Relaxed crystal structures

Rb2TiVCl6 (P-3m1), relaxed in r2SCAN+U:
{"group": "P-3m1", "cell": {"a": 7.09, "c": 6.219}, "sites": [["Rb", "2d", "1/3", "2/3", 0.7659], ["V", "1a", 0, 0, 0], ["Ti", "1b", 0, 0, 0.5], ["Cl", "6i", 0.162, 0.324, 0.2422]]}

RbVMoCl6 (P3m1), relaxed in r2SCAN+U:
{"group": "P3m1", "cell": {"a": 7.137, "c": 6.117}, "sites": [["Rb", "1b", "1/3", "2/3", 0.76], ["V", "1a", 0, 0, 0.0289], ["Mo", "1a", 0, 0, 0.5229], ["Cl", "3d", 0.1589, 0.8411, 0.2779], ["Cl", "3d", 0.8429, 0.1571, 0.7745]]}

RbVMoCl6 (P3m1), relaxed in r2SCAN+U:
{"group": "P3m1", "cell": {"a": 7.115, "c": 6.368}, "sites": [["Rb", "1b", "1/3", "2/3", 0.76], ["V", "1a", 0, 0, 0.064], ["Mo", "1a", 0, 0, 0.5605], ["Cl", "3d", 0.1564, 0.8436, 0.3168], ["Cl", "3d", 0.8444, 0.1556, 0.8091]]}

VReBr2Cl4 (C2/m), relaxed in r2SCAN+U:
{"group": "C2/m", "cell": {"a": 6.646, "b": 11.202, "c": 6, "beta": 88.4}, "sites": [["V", "2a", 0, 0, 0], ["Re", "2c", 0, 0, 0.5], ["Br", "4i", 0.3128, 0, 0.252], ["Cl", "8j", 0.8622, 0.1476, 0.2646]]}

VReCl6 (P-31m), relaxed in r2SCAN:
{"group": "P-31m", "cell": {"a": 6.391, "c": 5.86}, "sites": [["V", "1a", 0, 0, 0], ["Re", "1b", 0, 0, 0.5], ["Cl", "6k", 0.298, 0, 0.2582]]}

VReBr2Cl4 (Cm), relaxed in r2SCAN+U:
{"group": "Cm", "cell": {"a": 6.703, "b": 11.239, "c": 5.839, "beta": 88.78}, "sites": [["V", "2a", 0, 0, 0.025], ["Re", "2a", -0.0007, 0, 0.4941], ["Br", "2a", 0.3171, 0, 0.2576], ["Br", "2a", 0.6921, 0, 0.7557], ["Cl", "4b", 0.859, 0.1515, 0.2667], ["Cl", "4b", 0.1345, 0.1455, 0.7464]]}

NaVWCl6 (P312), relaxed in r2SCAN+U:
{"group": "P312", "cell": {"a": 6.592, "c": 6.126}, "sites": [["V", "1a", 0, 0, 0], ["W", "1b", 0, 0, 0.5], ["Na", "1c", "1/3", "2/3", 0], ["Cl", "6l", 0.2991, 0.0058, 0.2517]]}

NaVWCl6 (P312), relaxed in r2SCAN+U:
{"group": "P312", "cell": {"a": 6.527, "c": 6.378}, "sites": [["V", "1a", 0, 0, 0], ["W", "1b", 0, 0, 0.5], ["Na", "1c", "1/3", "2/3", 0], ["Cl", "6l", 0.2965, 0.0046, 0.2528]]}
